Relaxed structures: Al0.6875Ga0.3125N/Al0.9375Ga0.0625N on Al0.5Ga0.5N(10−10)

Each layer is strained to the substrate's lattice, and an alloy is one quasirandom cell.

Bulk Al0.9375Ga0.0625N, strained in its (10-10) plane (15 Al, 1 Ga and 16 N atoms), relaxed in r2SCAN+rVV10:
32
Lattice="10.152 0 0 0 6.284 0 0 -3.142 5.3364" pbc="T T T"
N 0.643 1.572 0.899
Al 3.799 1.57 0.893
N 5.713 1.568 0.901
Al 8.874 1.571 0.892
N 0.643 4.712 0.899
Al 3.799 4.714 0.893
N 5.713 4.716 0.901
Al 8.874 4.713 0.893
N 8.237 3.142 1.73
Al 1.259 0 1.775
N 3.178 0 1.768
Al 6.335 0 1.776
N 8.26 0 1.768
Al 1.271 3.142 1.769
N 3.187 3.142 1.766
Al 6.325 3.142 1.773
N 0.644 0 3.568
Al 3.799 0 3.559
N 5.713 0 3.564
Al 8.875 0 3.559
N 0.704 3.142 3.568
Al 3.796 3.142 3.561
N 5.718 3.142 3.568
Ga 8.882 3.141 3.563
Al 1.272 -1.565 4.447
N 3.187 -1.568 4.438
Al 6.324 -1.568 4.445
Al 1.272 1.565 4.447
N 3.187 1.568 4.438
Al 6.324 1.568 4.445
N 8.237 -1.536 4.456
N 8.237 1.536 4.456

A superlattice of the two layers (52 Al, 12 Ga and 64 N atoms), relaxed in r2SCAN:
128
Lattice="10.152 0 0 0 6.284 0 0 0 21.4616" pbc="T T T"
N 0.701 1.573 0.913
Al 3.799 1.575 0.912
N 5.708 1.576 0.916
Ga 8.882 1.582 0.903
N 0.706 4.713 0.904
Ga 3.804 4.709 0.905
N 5.767 4.709 0.913
Ga 8.881 4.704 0.902
N 3.184 0.034 1.82
Al 6.313 0.005 1.804
N 8.206 0.002 1.783
Al 1.271 3.145 1.806
N 3.173 3.108 1.827
Al 6.325 3.138 1.813
N 8.224 3.141 1.847
Al 1.284 6.283 1.793
Al 3.812 3.149 3.602
N 5.711 3.144 3.607
Al 8.868 3.148 3.607
N 0.623 3.184 3.583
N 0.68 6.244 3.579
Al 3.811 6.277 3.601
N 5.719 6.282 3.607
Ga 8.871 6.278 3.599
Ga 1.277 1.576 4.486
N 3.234 1.572 4.457
Al 6.325 1.574 4.491
N 8.232 1.604 4.476
Al 1.283 4.708 4.494
N 3.196 4.711 4.494
Al 6.313 4.71 4.5
N 8.213 4.679 4.482
N 0.689 1.572 6.339
Ga 3.816 1.568 6.311
N 5.777 1.569 6.304
Ga 8.871 1.571 6.309
N 0.704 4.712 6.297
Al 3.799 4.715 6.298
N 5.708 4.716 6.301
Ga 8.884 4.713 6.302
Al 1.285 3.147 7.195
Al 6.314 3.15 7.197
N 8.204 3.148 7.205
N 3.186 3.18 7.217
N 3.174 6.246 7.218
Al 1.272 6.279 7.201
Al 6.327 6.276 7.198
N 8.225 6.278 7.238
N 0.622 0.034 8.975
Al 3.81 0 8.996
N 5.713 0.002 8.991
Al 8.864 0.001 9.005
N 0.681 3.108 8.977
Al 3.808 3.14 9.001
N 5.72 3.14 8.999
Ga 8.869 3.14 9.017
N 8.229 1.529 9.908
Al 1.27 1.564 9.883
N 3.185 1.567 9.875
Al 6.324 1.565 9.882
Ga 1.277 4.719 9.89
N 3.245 4.716 9.887
Al 6.322 4.718 9.883
N 8.235 4.754 9.908
N 0.642 1.57 11.676
Al 3.795 1.567 11.669
N 5.708 1.567 11.676
Al 8.87 1.561 11.675
N 0.622 4.713 11.728
Al 3.808 4.716 11.684
N 5.719 4.717 11.682
Al 8.86 4.722 11.682
N 3.185 3.141 12.546
N 8.233 3.138 12.503
Al 1.256 0.004 12.569
N 3.174 0 12.552
Al 6.332 0.003 12.56
N 8.253 0.003 12.565
Al 1.269 3.137 12.557
Al 6.322 3.139 12.551
Al 3.795 0 14.342
N 5.708 0.001 14.348
Al 8.871 0.001 14.348
Al 3.793 3.141 14.342
N 5.715 3.141 14.348
Ga 8.878 3.141 14.339
N 0.641 0.003 14.359
N 0.701 3.139 14.356
N 8.233 1.538 15.238
Al 1.269 1.565 15.237
N 3.184 1.569 15.221
Al 6.321 1.568 15.229
Al 1.269 4.718 15.234
N 3.184 4.715 15.222
Al 6.32 4.715 15.229
N 8.233 4.746 15.237
N 0.639 1.57 17.022
Al 3.796 1.572 17.011
N 5.709 1.574 17.022
Al 8.869 1.571 17.007
N 0.64 4.714 17.022
Al 3.794 4.711 17.014
N 5.709 4.711 17.022
Al 8.87 4.713 17.008
N 8.233 0 17.842
Al 1.267 0.001 17.894
N 3.183 0.003 17.886
Al 6.32 0 17.897
Al 1.256 3.141 17.898
N 3.173 3.139 17.887
Al 6.33 3.142 17.898
N 8.255 3.142 17.878
N 0.7 0.004 19.695
Al 3.796 0.005 19.679
N 5.713 0 19.694
Ga 8.879 0.004 19.673
N 0.641 3.139 19.693
Al 3.798 3.137 19.674
N 5.706 3.143 19.688
Al 8.875 3.14 19.662
N 8.217 1.612 20.541
N 3.175 4.71 20.52
N 8.228 4.673 20.535
Al 1.281 1.578 20.576
N 3.195 1.575 20.572
Al 6.309 1.576 20.578
Al 1.271 4.707 20.565
Al 6.323 4.709 20.568
